Relaxed structures from a DFT study of a Ti vacancy in a stack of monoclinic HfO2(010) between TiN(001) electrodes

They can include metastable forms and reference structures, such as a clean host or a free molecule. Learned potentials proposed many of the starting structures, and made any amorphous part.

A periodic cell (Hf56N60O112Ti59), relaxed in r2SCAN:
287
Lattice="10.59 0 0 3.6134 10.0883 0 0.1023 0.1834 29.9502" pbc="T T T"
Ti 3.296 1.375 0.038
N 10.059 4.466 0.005
Ti 8.015 4.897 0.038
N 5.961 5.295 0.033
Ti 3.9 5.79 0.002
N 12.418 6.149 0.025
Ti 10.396 6.571 0.003
Ti 8.64 9.079 0.017
N 6.571 9.464 0.039
N 9.414 0.231 0.07
Ti 7.362 0.64 0.063
N 5.303 1.07 0.067
Ti 9.697 2.344 0.083
Ti 5.697 3.159 0.07
Ti 1.488 4.107 0.072
N 10.706 8.647 0.07
Ti 4.484 9.817 0.077
Ti 12.693 8.236 0.175
N 6.265 7.377 2.015
N 7.368 0.66 2.144
N 3.26 1.489 2.089
Ti 1.207 1.927 2.1
N 9.743 2.358 2.123
Ti 7.695 2.769 2.131
N 5.638 3.187 2.112
Ti 3.582 3.635 2.072
N 1.527 4.026 2.119
Ti 10.071 4.465 2.12
N 8.004 4.874 2.108
N 3.907 5.717 2.101
Ti 12.438 6.104 2.142
N 10.366 6.551 2.131
Ti 4.254 7.785 2.148
N 12.733 8.231 2.14
N 8.608 9.051 2.139
N 4.508 9.899 2.12
Ti 9.42 0.27 2.16
Ti 5.306 1.052 2.158
Ti 5.96 5.352 2.153
Ti 8.27 6.977 2.174
Ti 10.639 8.645 2.17
Ti 6.57 9.416 2.175
N 9.431 0.241 4.236
N 5.305 1.057 4.242
Ti 3.268 1.542 4.218
N 1.213 1.924 4.199
Ti 9.744 2.35 4.221
N 7.685 2.77 4.234
Ti 5.625 3.155 4.195
N 3.595 3.632 4.211
Ti 1.546 4.052 4.217
N 10.057 4.452 4.247
Ti 7.975 4.92 4.246
N 5.951 5.212 4.231
Ti 3.978 5.759 4.235
N 12.461 6.129 4.245
N 4.162 7.822 4.215
Ti 12.696 8.235 4.242
N 6.566 9.559 4.235
Ti 4.541 9.844 4.217
Ti 7.356 0.648 4.261
Ti 10.406 6.545 4.28
N 8.361 6.94 4.252
N 10.639 8.651 4.271
Ti 8.546 8.986 4.258
Ti 9.445 0.253 6.322
Ti 5.311 1.095 6.321
N 3.262 1.5 6.318
Ti 1.227 1.941 6.282
N 9.742 2.345 6.324
Ti 7.662 2.779 6.332
Ti 3.586 3.593 6.333
N 1.533 4.029 6.331
Ti 5.954 5.301 6.3
N 3.905 5.704 6.334
Ti 8.279 6.961 6.345
Ti 4.263 7.788 6.262
N 12.749 8.235 6.334
Ti 6.564 9.453 6.313
N 4.515 9.904 6.311
N 7.375 0.67 6.361
N 5.627 3.19 6.375
Ti 10.059 4.441 6.387
N 7.994 4.861 6.356
Ti 12.433 6.124 6.369
N 10.368 6.546 6.357
N 6.265 7.368 6.438
Ti 10.652 8.653 6.397
N 8.612 9.069 6.353
Ti 7.38 0.781 8.413
Ti 3.252 1.521 8.382
N 1.22 1.924 8.355
Ti 9.796 2.276 8.372
N 7.669 2.777 8.447
Ti 1.557 3.99 8.382
Ti 7.918 4.768 8.405
Ti 3.896 5.689 8.397
Ti 10.427 6.539 8.379
Ti 6.16 7.355 8.442
N 4.207 7.801 8.382
Ti 12.81 8.28 8.367
Ti 8.611 9.167 8.373
Ti 4.51 9.912 8.362
N 9.463 0.248 8.475
N 5.319 1.091 8.455
N 3.545 3.584 8.464
N 8.338 6.96 8.544
N 6.566 9.45 8.534
Ti 5.566 3.139 8.599
N 10.046 4.437 8.581
N 5.932 5.271 8.551
N 12.44 6.159 8.555
N 10.664 8.679 8.553
O 3.195 1.342 10.438
O 7.718 0.643 10.545
O 9.933 2.252 10.474
O 3.847 5.625 10.501
O 6.387 7.323 10.525
O 4.514 9.883 10.454
O 5.235 3.345 10.619
O 12.101 4.239 10.6
O 7.975 4.925 10.591
O 12.652 8.347 10.562
O 10.443 6.572 10.682
Hf 8.346 6.903 10.695
O 8.582 8.988 10.719
Hf 10.651 8.956 10.705
Hf 10.007 4.153 10.758
Hf 6.427 9.511 10.764
Hf 12.627 6.303 10.861
Hf 9.706 0.335 11.151
Hf 5.721 5.23 11.264
Hf 3.223 3.069 11.357
O 5.259 6.66 12.609
O 1.691 2.69 12.71
O 9.708 4.202 12.797
O 4.132 4.27 12.828
O 10.992 9.006 12.788
O 6.29 9.339 12.826
O 9.333 1.391 12.916
O 4.196 1.711 12.877
O 6.762 4.281 12.89
O 12.577 6.16 12.857
O 8.526 6.819 12.857
O 3.343 9.108 12.856
Hf 10.735 2.726 13.848
Hf 4.814 8.063 13.785
Hf 5.446 3.021 13.866
Hf 9.906 7.827 13.99
Hf 8.244 5.023 14.121
Hf 3.752 0.283 14.25
Hf 2.898 5.177 14.3
Hf 12.704 9.965 14.284
O 5.57 1.187 14.882
O 9.985 6.118 14.926
O 10.761 1.037 14.981
O 4.487 6.266 15.018
O 1.503 3.809 15.23
O 8.594 8.844 15.151
O 6.834 3.765 15.346
O 4.213 3.722 15.39
O 9.437 3.714 15.368
O 11.252 8.743 15.378
O 5.989 8.872 15.351
O 3.327 8.723 15.466
O 7.297 6.255 15.582
O 8.179 1.142 15.711
O 2.823 1.249 15.679
O 12.573 6.207 15.81
Hf 6.467 0.15 16.387
Hf 10.886 5.114 16.433
Hf 5.594 5.197 16.373
Hf 4.73 10.162 16.472
Hf 8.171 2.88 16.838
Hf 7.321 7.918 16.804
Hf 2.876 2.919 16.873
Hf 12.623 7.904 16.914
O 6.441 1.835 17.514
O 1.151 1.852 17.513
O 5.635 6.899 17.511
O 10.869 6.859 17.542
O 8.755 9.298 17.777
O 4.311 4.3 17.881
O 9.596 4.26 17.891
O 3.469 9.324 17.943
O 1.663 4.282 17.96
O 6.952 4.29 17.957
O 6.129 9.329 17.962
O 11.397 9.324 17.993
O 3.801 1.846 18.314
O 9.072 1.828 18.348
O 8.239 6.869 18.307
O 2.96 6.873 18.381
Hf 5.544 2.916 19.002
Hf 10.812 2.889 19.016
Hf 4.698 7.926 19.032
Hf 9.959 7.933 18.994
Hf 8.236 5.126 19.439
Hf 7.4 10.198 19.424
Hf 2.961 5.137 19.461
Hf 12.675 10.192 19.456
O 5.534 1.162 20.096
O 10.808 1.158 20.091
O 4.698 6.184 20.101
O 9.966 6.203 20.111
O 6.831 3.742 20.474
O 1.531 3.758 20.46
O 5.96 8.818 20.461
O 8.606 8.816 20.53
O 11.246 8.798 20.498
O 9.463 3.741 20.556
O 4.188 3.753 20.572
O 3.319 8.802 20.564
O 2.886 1.154 20.904
O 7.306 6.203 20.888
O 12.648 6.202 20.947
O 8.169 1.149 20.973
Hf 1.123 0.153 21.588
Hf 5.62 5.138 21.606
Hf 10.898 5.147 21.574
Hf 10.04 10.217 21.609
Hf 2.902 2.852 22.048
Hf 7.316 7.919 21.993
Hf 12.627 7.944 22.027
Hf 8.231 2.858 22.11
O 1.162 1.869 22.683
O 10.931 6.838 22.743
O 5.581 6.888 22.699
O 6.464 1.801 22.821
O 9.614 4.348 23.028
O 1.753 4.263 23.097
O 4.324 4.284 23.109
O 6.949 4.252 23.102
O 6.127 9.343 23.07
O 8.731 9.346 23.082
O 11.406 9.312 23.122
O 3.447 9.405 23.052
O 8.254 6.863 23.429
O 9.275 1.835 23.547
O 3.741 1.834 23.605
O 2.952 6.967 23.585
Hf 10.888 3.052 24.215
Hf 9.942 7.909 24.166
Hf 4.707 8.111 24.157
Hf 5.469 2.901 24.273
Hf 3.007 5.217 24.549
Hf 8.178 5.153 24.596
Hf 7.343 10.075 24.631
Hf 12.614 10.112 24.654
O 5.201 1.25 25.529
O 11.867 4.802 25.465
O 4.722 6.557 25.52
O 0.914 1.843 25.641
O 9.378 3.781 25.628
O 6.803 3.911 25.603
O 9.624 6.353 25.578
O 8.556 8.719 25.592
O 11.147 8.884 25.572
O 5.859 9.065 25.61
O 4.147 3.965 25.723
O 3.294 8.868 25.688
O 7.976 1.351 25.771
Hf 10.002 10.151 26.632
Hf 6.027 5.427 26.902
Hf 10.528 4.86 27.051
Hf 7.911 2.862 27.229
Hf 8.496 7.265 27.231
Hf 4.552 8.125 27.215
Hf 1.161 1.823 27.634
O 8.123 5.066 27.729
O 6.43 7.357 27.731
O 3.186 1.811 27.803
Hf 3.718 3.738 27.778
O 4.122 5.921 27.849
O 9.877 2.8 27.888
O 5.835 3.517 27.893
O 1.643 4.033 27.884
O 10.382 6.648 27.933
O 4.501 9.982 27.939
O 8.902 9.151 27.986
O 7.331 1.078 28.064
N 4.288 7.989 29.764
N 1.286 2.056 29.895
N 7.803 2.975 29.905
N 3.691 3.786 29.895
N 8.413 7.148 29.875
Ti 6.384 7.576 29.919
